Relaxed structures: Fd-3m Gd2Ti2O7(110) on Ama2 Sr2GeSe4(100)

1 cell of Gd2Ti2O7(110) on 2 of Sr2GeSe4(100), with [1-10] along [001]; the film is strained by +4.2% and +3.8% in the plane and −2.4% along its normal. The learned potential PET-MAD placed the film on the substrate, for up to three pairs of terminations. DFT then relaxed up to 6 Å on each side of the interface, with the rest of the substrate held and the rest of the film rigid, and the same atoms of each slab alone.

The interface (24 Gd, 8 Ge, 84 O, 32 Se, 16 Sr and 24 Ti atoms), relaxed in r2SCAN+rVV10:
188
Lattice="4.2842 6.0814 0 -8.6325 6.0814 0 0 0 56" pbc="T T F"
Sr -8.513 6.021 7.251
Se 1.458 6.851 7.489
Se -5.486 6.53 7.566
Se -2.142 7.583 9.044
Se -2.486 4.255 9.269
Ge -4.462 7.771 9.303
Ge -2.149 1.953 9.419
Se -4.857 10.132 9.383
Se 0.225 1.731 9.496
Sr 0.637 4.69 9.552
Sr -5.51 4.27 9.777
Se -5.17 6.9 11.393
Se 1.234 7.047 11.392
Sr -2.142 6.195 11.864
Sr -4.351 12.145 11.942
Se -0.351 3.495 12.568
Se -2.526 9.577 12.568
Sr -2.434 2.212 14.516
Ge -6.107 4.638 14.516
Ge 0.352 4.638 14.516
Se -3.778 5.083 14.516
Se 2.68 5.083 14.516
Se -7.174 6.765 14.516
Se -0.715 6.765 14.516
Sr -4.608 8.293 14.516
Se -0.351 3.495 16.464
Se -2.526 9.577 16.464
Sr 0.001 0.002 17.09
Sr -2.173 6.083 17.09
Se -5.223 6.927 17.715
Se 1.236 6.927 17.715
Se 0.153 1.604 19.663
Ge -2.209 1.893 19.663
Se -2.574 4.235 19.663
Sr -5.73 4.534 19.663
Sr 0.728 4.534 19.663
Se -2.021 7.685 19.663
Ge -4.383 7.974 19.663
Se -4.748 10.316 19.663
Se -5.223 6.927 21.611
Se 1.236 6.927 21.611
Sr -4.338 12.109 22.201
Sr -2.152 6.177 22.303
Se -0.325 3.591 22.755
Se -2.494 9.56 22.869
Sr -2.406 2.215 24.515
Ge 0.408 4.669 24.735
Se 2.69 5.164 24.747
Ge -6.055 4.669 24.777
Se -7.184 6.749 24.757
Se -3.742 5.107 24.868
Sr -4.631 8.334 24.898
Se -0.671 6.782 24.964
Se -0.422 3.411 26.596
Se -2.476 9.639 26.755
O -5.855 8.88 26.989
Sr -1.971 6.062 27.648
O 3.751 5.998 27.665
Gd -7.162 7.102 27.658
Ti -5.129 10.258 27.868
O -4.284 6.816 28.091
O 2.264 4.505 29.2
O -2.251 4.016 29.302
O -6.483 5.766 29.312
O 0.183 6.289 29.281
O -4.13 9.562 29.333
O 0.25 1.829 29.422
Gd 2.426 6.809 29.373
O -2.139 8.082 29.488
Ti -3.941 7.502 29.628
Gd 0.078 4.039 29.67
Ti -2.207 10.098 29.783
O -4.886 3.654 30.76
O -3.286 6.142 30.848
O -5.304 7.983 30.882
Ti -2.931 4.26 30.954
Gd -0.625 7.329 31.039
Ti -5.318 10.023 31.113
Gd -7.425 6.857 31.165
O -2.695 2.038 31.347
O 3.267 5.906 31.284
O -3.094 10.534 31.311
O 1.47 3.725 31.527
O -1.096 4.528 31.576
O -0.169 1.971 32.875
O -3.589 4.449 32.901
O 0.636 6.087 32.909
Gd -4.103 7.257 32.942
Ti 2.406 7.279 32.887
O -1.913 7.932 32.866
O -4.814 9.59 32.852
Ti 0.249 4.26 32.95
O -6.132 6.333 32.967
Gd -1.59 10.187 33.001
O -2.756 2.068 34.308
O 1.524 3.609 34.322
O -1.05 4.555 34.341
O 3.221 6.035 34.323
Gd -0.874 7.072 34.642
Gd -7.299 7.162 34.629
Ti -5.242 10.246 34.616
Ti -3.002 4.15 34.683
O -4.938 3.635 34.986
O -3.209 6.039 34.962
O -4.947 8.129 34.969
O -3.219 10.625 34.961
O 0.212 1.826 36.393
O -2.351 3.567 36.398
Gd 0.28 4.077 36.407
O 2.802 4.517 36.395
O -5.902 6.092 36.404
O 0.267 6.335 36.39
Gd 2.357 7.172 36.388
Ti -4.012 7.278 36.385
O -2.306 8.088 36.39
Ti -1.941 10.333 36.354
O -4.935 3.609 37.818
O -3.237 6.035 37.819
O -4.931 8.15 37.804
O -3.224 10.636 37.837
Ti -3.068 4.165 38.112
Gd -7.332 7.072 38.137
Gd -0.841 7.162 38.124
Ti -5.176 10.231 38.179
O -2.773 2.047 38.464
O 1.52 3.635 38.481
O -1.045 4.543 38.457
O 3.25 6.039 38.458
Ti 0.233 4.252 39.849
O -0.132 2.006 39.886
O -3.656 4.517 39.891
O 0.556 6.092 39.899
O -6.191 6.335 39.885
Gd -4.101 7.172 39.884
Ti 2.446 7.278 39.88
O -1.963 7.907 39.889
O -4.525 9.649 39.893
Gd -1.894 10.158 39.902
O -2.756 2.068 41.3
O 1.524 3.609 41.314
O -1.05 4.555 41.333
O 3.221 6.035 41.315
Gd -0.874 7.072 41.633
Gd -7.299 7.162 41.62
Ti -5.242 10.246 41.608
Ti -3.002 4.15 41.674
O -4.938 3.635 41.977
O -3.209 6.039 41.954
O -4.947 8.129 41.96
O -3.219 10.625 41.953
Gd 2.37 7.266 43.221
O -2.427 3.493 43.345
O -5.786 6.055 43.313
O 0.364 6.29 43.293
Ti -4.026 7.278 43.347
O -2.25 8.025 43.345
Ti -1.946 10.379 43.316
Gd 0.644 4.05 43.44
O 2.865 4.482 43.431
O 0.261 1.778 43.457
O -4.956 3.618 44.755
O -3.218 6.007 44.771
O -4.782 8.181 44.792
O -3.215 10.66 44.837
Ti -3.152 4.151 44.923
Gd -0.846 7.076 44.978
O -1.022 4.554 45.235
O 1.4 8.068 45.301
Gd -7.569 7.015 45.492
Ti -4.975 10.068 45.469
O 1.595 3.508 45.666
O 3.314 5.875 45.892
Ti -0.012 4.031 46.649
O -0.437 2.162 46.723
O -3.608 4.42 46.736
Ti 2.159 7.273 46.746
O 0.613 5.982 46.784
O -6.028 6.213 46.784
Gd -4.016 7.066 46.765
O -1.77 7.75 46.816
Gd -1.787 10.099 46.811
O -4.163 9.423 46.972
O -0.945 4.447 48.221
O 1.419 8.064 48.243
Gd -0.758 6.696 48.376
Ti -3.189 4.15 48.452
O -2.974 6.011 48.718
O -4.877 3.713 48.818

The strained slab of Fd-3m Gd2Ti2O7(110) alone (24 Gd, 84 O and 24 Ti atoms), relaxed in r2SCAN+rVV10:
132
Lattice="4.2842 6.0814 0 -8.6325 6.0814 0 0 0 35.84" pbc="T T F"
O -4.49 11.269 7.071
O 1.555 3.222 7.422
Gd -7.184 6.95 7.556
O -4.957 7.807 7.825
Ti -5.352 9.928 7.874
O -6.119 5.38 8.64
O 0.269 1.546 9.247
O 2.484 4.82 9.247
O -2.088 3.402 9.276
Gd 0.297 4.018 9.298
O 0.275 6.245 9.28
O -2.246 8.151 9.304
Ti -4.025 7.521 9.374
Gd 2.278 7.128 9.544
O -4.177 9.568 9.461
Ti -2.171 10.076 9.686
O -3.138 5.959 10.328
O -4.881 3.599 10.659
Ti -2.897 4.097 10.768
Gd -1.014 6.975 10.819
O -5.181 7.692 10.788
Ti -5.263 10.261 11.008
O -2.985 10.889 11.122
Gd -7.403 7.116 11.202
O 1.511 3.605 11.3
O -2.749 2.06 11.407
O -1.053 4.569 11.381
O 3.239 6.017 11.385
O -1.936 7.925 12.744
O -4.743 9.632 12.706
O -0.151 2.044 12.807
Gd -5.83 4.123 12.821
Ti 0.222 4.244 12.808
O -3.544 4.527 12.753
O 0.669 6.032 12.837
Ti 2.381 7.264 12.84
O -6.112 6.355 12.943
Gd -4.118 7.296 12.89
O -2.754 2.097 14.206
O 1.526 3.638 14.22
O -1.047 4.584 14.239
O 3.223 6.064 14.221
Gd -0.872 7.101 14.539
Gd -7.297 7.191 14.526
Ti -5.24 10.275 14.514
Ti -2.999 4.178 14.58
O -4.936 3.664 14.883
O -3.207 6.067 14.86
O -4.945 8.157 14.866
O -3.217 10.653 14.859
O 0.214 1.855 16.29
O -2.349 3.596 16.295
Gd 0.282 4.105 16.304
O 2.804 4.546 16.292
O -5.9 6.121 16.301
O 0.269 6.363 16.287
Gd 2.359 7.201 16.285
Ti -4.01 7.307 16.282
O -2.304 8.116 16.287
Ti -1.939 10.362 16.251
O -4.932 3.638 17.715
O -3.235 6.064 17.716
O -4.928 8.178 17.701
O -3.221 10.665 17.734
Ti -3.066 4.194 18.009
Gd -7.33 7.101 18.034
Gd -0.839 7.191 18.021
Ti -5.174 10.26 18.076
O -2.771 2.076 18.361
O 1.522 3.664 18.378
O -1.042 4.572 18.354
O 3.252 6.068 18.355
Ti 0.235 4.28 19.746
O -0.13 2.035 19.783
O -3.654 4.546 19.788
O 0.558 6.121 19.796
O -6.189 6.363 19.782
Gd -4.099 7.201 19.781
Ti 2.448 7.307 19.777
O -1.96 7.936 19.786
O -4.523 9.678 19.79
Gd -1.892 10.187 19.799
O -2.754 2.097 21.197
O 1.526 3.638 21.211
O -1.047 4.584 21.23
O 3.223 6.064 21.212
Gd -0.872 7.101 21.53
Gd -7.297 7.191 21.517
Ti -5.24 10.275 21.505
Ti -2.999 4.178 21.571
O -3.217 10.653 21.85
O -4.936 3.664 21.874
O -3.207 6.067 21.851
O -4.945 8.157 21.857
Gd 2.373 7.295 23.118
O -2.425 3.522 23.242
O -5.784 6.084 23.211
O 0.367 6.318 23.19
Ti -4.023 7.307 23.244
O -2.248 8.053 23.242
Ti -1.944 10.408 23.213
Gd 0.646 4.078 23.337
O 2.867 4.511 23.328
O 0.263 1.807 23.354
O -4.954 3.646 24.652
O -3.215 6.036 24.668
O -4.78 8.209 24.689
O -3.213 10.689 24.734
Ti -3.15 4.18 24.82
Gd -0.843 7.104 24.876
O -1.02 4.582 25.132
O 1.402 8.097 25.199
Gd -7.567 7.044 25.389
Ti -4.973 10.097 25.366
O 1.597 3.537 25.563
O 3.316 5.904 25.789
Ti -0.009 4.06 26.546
O -0.435 2.191 26.62
O -3.606 4.448 26.633
Ti 2.162 7.302 26.643
O 0.615 6.011 26.682
O -6.025 6.242 26.681
Gd -4.014 7.095 26.663
O -1.768 7.779 26.713
Gd -1.785 10.128 26.708
O -4.161 9.452 26.869
O -0.943 4.476 28.118
O 1.421 8.092 28.14
Ti -3.186 4.179 28.349
Gd -0.755 6.725 28.273
O -2.971 6.04 28.616
O -4.875 3.741 28.715
